Relaxed structures: Im-3m W(100) on Fm-3m NbN(100)

1 cell of W(100) on 1 of NbN(100), with [010] along [011]; the film is strained by −1.4% and −1.4% in the plane and +1.1% along its normal. The learned potential PET-MAD placed the film on the substrate, for up to three pairs of terminations. DFT then relaxed up to 6 Å on each side of the interface, with the rest of the substrate held and the rest of the film rigid, and the same atoms of each slab alone.

The strained slab of Im-3m W(100) alone (W8), relaxed in r2SCAN+rVV10:
8
Lattice="3.1143 0 0 0 3.1143 0 0 0 24" pbc="T T F"
W 1.55 1.569 6.571
W 3.107 0.013 7.997
W 1.55 1.57 9.618
W 3.107 0.013 11.203
W 1.549 1.57 12.805
W 3.107 0.013 14.371
W 1.552 1.57 16.027
W 3.113 0.012 17.46
